Relaxed structures from a DFT study of these cases:
- P in place of one Rh atom in the top plane of the Rh(110) surface
- P in place of one Rh atom 1.2 Å below the Rh(110) surface
- P in place of one Rh atom 4.0 Å below the Rh(110) surface
- P in place of one Rh atom 5.2 Å below the Rh(110) surface

They can include metastable forms, forms that only their symmetry keeps from distorting, and reference structures, such as a clean host or a free molecule. Many lattices were held, and may come from another functional. Learned potentials proposed many of the starting structures, and made any amorphous part.

A slab (1 P and 47 Rh atoms), relaxed in rev-vdW-DF2 with the first 12 atoms held:
48
Lattice="8.0755 0 0 -2.6918 7.6136 0 0 0 22.9" pbc="T T F"
Rh 5.832 0.634 5.5
Rh 1.346 1.903 5.5
Rh 4.935 3.172 5.5
Rh 0.449 4.441 5.5
Rh 4.038 5.71 5.5
Rh -0.449 6.979 5.5
Rh 0 0 6.846
Rh 3.589 1.269 6.846
Rh -0.897 2.538 6.846
Rh 2.692 3.807 6.846
Rh -1.794 5.076 6.846
Rh 1.794 6.345 6.846
Rh 5.83 0.633 8.14
Rh 1.348 1.905 8.14
Rh 4.933 3.17 8.137
Rh 0.454 4.441 8.14
Rh 4.033 5.71 8.14
Rh -0.447 6.982 8.137
Rh 3.589 1.269 9.535
Rh 7.175 2.541 9.54
Rh 2.693 3.808 9.543
Rh -1.794 5.076 9.492
Rh 1.793 6.344 9.543
Rh -2.688 7.611 9.54
Rh 5.834 0.633 10.822
Rh 1.344 1.905 10.822
Rh 4.931 3.171 10.819
Rh 0.449 4.441 10.815
Rh 4.038 5.71 10.815
Rh -0.445 6.981 10.818
Rh -1.794 5.076 12.139
Rh -0.003 0.009 12.19
Rh 3.589 1.269 12.179
Rh -0.894 2.529 12.19
Rh 2.704 3.808 12.188
Rh 1.782 6.344 12.188
Rh 5.831 0.641 13.568
Rh 1.347 1.897 13.568
Rh 4.949 3.192 13.596
Rh 0.424 4.455 13.585
Rh 4.061 5.697 13.584
Rh -0.461 6.961 13.595
P -1.796 5.079 14.484
Rh 3.589 1.269 14.776
Rh -0.895 2.548 14.801
Rh 2.658 3.798 14.777
Rh 1.828 6.354 14.777
Rh 5.383 7.6 14.801

A slab (1 P and 47 Rh atoms), relaxed in rev-vdW-DF2 with the first 12 atoms held:
48
Lattice="8.0755 0 0 -2.6918 7.6136 0 0 0 22.9" pbc="T T F"
Rh 5.832 0.634 5.5
Rh 1.346 1.903 5.5
Rh 4.935 3.172 5.5
Rh 0.449 4.441 5.5
Rh 4.038 5.71 5.5
Rh -0.449 6.979 5.5
Rh 0 0 6.846
Rh 3.589 1.269 6.846
Rh -0.897 2.538 6.846
Rh 2.692 3.807 6.846
Rh -1.794 5.076 6.846
Rh 1.794 6.345 6.846
Rh 5.832 0.635 8.14
Rh 1.347 1.904 8.141
Rh 4.935 3.172 8.132
Rh 0.447 4.44 8.141
Rh 4.038 5.71 8.14
Rh -0.449 6.979 8.135
Rh 0 0.003 9.529
Rh 3.58 1.27 9.541
Rh 7.171 2.537 9.536
Rh 2.699 3.808 9.536
Rh -1.785 5.075 9.541
Rh 1.794 6.342 9.529
Rh 5.827 0.636 10.813
Rh 1.344 1.91 10.816
Rh 4.935 3.172 10.844
Rh 0.45 4.435 10.816
Rh 4.043 5.709 10.813
Rh -0.449 6.979 10.815
Rh 0.029 0.013 12.169
Rh 3.611 1.295 12.178
Rh 7.164 2.545 12.184
Rh 2.706 3.799 12.184
Rh 6.259 5.05 12.178
Rh 1.766 6.332 12.169
Rh 5.844 0.598 13.497
Rh 4.026 5.747 13.497
Rh -0.449 6.979 13.548
Rh 1.376 1.909 13.561
Rh 0.419 4.436 13.561
Rh 1.805 6.347 14.744
Rh 5.374 7.611 14.744
Rh 3.672 1.317 14.77
Rh 7.09 2.515 14.77
Rh 2.781 3.83 14.769
Rh 6.198 5.028 14.77
P 4.935 3.172 15.092

A slab (1 P and 47 Rh atoms), relaxed in rev-vdW-DF2 with the first 12 atoms held:
48
Lattice="8.0755 0 0 -2.6918 7.6136 0 0 0 22.9" pbc="T T F"
Rh 5.832 0.634 5.5
Rh 1.346 1.903 5.5
Rh 4.935 3.172 5.5
Rh 0.449 4.441 5.5
Rh 4.038 5.71 5.5
Rh -0.449 6.979 5.5
Rh 0 0 6.846
Rh 3.589 1.269 6.846
Rh -0.897 2.538 6.846
Rh 2.692 3.807 6.846
Rh -1.794 5.076 6.846
Rh 1.794 6.345 6.846
Rh 5.838 0.625 8.145
Rh 1.354 1.905 8.137
Rh 4.937 3.169 8.149
Rh 0.437 4.44 8.132
Rh 4.034 5.717 8.139
Rh -0.446 6.983 8.133
Rh 2.705 3.795 9.545
Rh 6.273 5.055 9.545
Rh 1.79 6.341 9.538
Rh -2.686 7.612 9.538
Rh 3.612 1.287 9.554
Rh 7.156 2.538 9.555
P 4.901 3.261 10.613
Rh 5.831 0.642 10.823
Rh 1.342 1.892 10.816
Rh 0.456 4.438 10.815
Rh 4.044 5.69 10.822
Rh -0.447 6.975 10.81
Rh 3.599 1.273 12.18
Rh 7.172 2.536 12.183
Rh 2.703 3.79 12.183
Rh 6.282 5.055 12.18
Rh 1.792 6.336 12.173
Rh -2.685 7.609 12.174
Rh 4.938 3.165 13.489
Rh 5.834 0.626 13.563
Rh 1.347 1.897 13.567
Rh 0.451 4.434 13.573
Rh 4.041 5.705 13.567
Rh -0.445 6.974 13.564
Rh 3.577 1.264 14.763
Rh 7.172 2.535 14.768
Rh 2.702 3.798 14.767
Rh -1.779 5.071 14.761
Rh 1.804 6.341 14.762
Rh 5.379 7.605 14.763

A slab (1 P and 47 Rh atoms), relaxed in rev-vdW-DF2 with the first 12 atoms held:
48
Lattice="8.0755 0 0 -2.6918 7.6136 0 0 0 22.9" pbc="T T F"
Rh 5.832 0.634 5.5
Rh 1.346 1.903 5.5
Rh 4.935 3.172 5.5
Rh 0.449 4.441 5.5
Rh 4.038 5.71 5.5
Rh -0.449 6.979 5.5
Rh 0 0 6.846
Rh 3.589 1.269 6.846
Rh -0.897 2.538 6.846
Rh 2.692 3.807 6.846
Rh -1.794 5.076 6.846
Rh 1.794 6.345 6.846
Rh 5.834 0.636 8.138
Rh 1.352 1.914 8.128
Rh 4.928 3.179 8.128
Rh 0.456 4.434 8.129
Rh 4.032 5.698 8.129
Rh -0.45 6.978 8.138
Rh 0 0.001 9.535
Rh 3.584 1.287 9.522
Rh 7.172 2.534 9.531
Rh -1.789 5.081 9.531
Rh 1.799 6.328 9.523
P 2.682 3.836 9.748
Rh 5.834 0.636 10.806
Rh 1.362 1.926 10.783
Rh 4.915 3.178 10.79
Rh 0.464 4.437 10.794
Rh 4.025 5.693 10.786
Rh -0.452 6.981 10.806
Rh 0.001 0.004 12.181
Rh 3.592 1.267 12.167
Rh -0.89 2.544 12.175
Rh 2.691 3.809 12.185
Rh 6.27 5.076 12.177
Rh 1.789 6.352 12.17
Rh 1.34 1.906 13.54
Rh 4.042 5.715 13.542
Rh 5.829 0.639 13.554
Rh 4.935 3.175 13.568
Rh 0.446 4.444 13.57
Rh -0.447 6.98 13.554
Rh 0 0.004 14.766
Rh 3.581 1.276 14.758
Rh -0.898 2.54 14.759
Rh 2.691 3.809 14.789
Rh 6.279 5.079 14.759
Rh 1.801 6.343 14.759
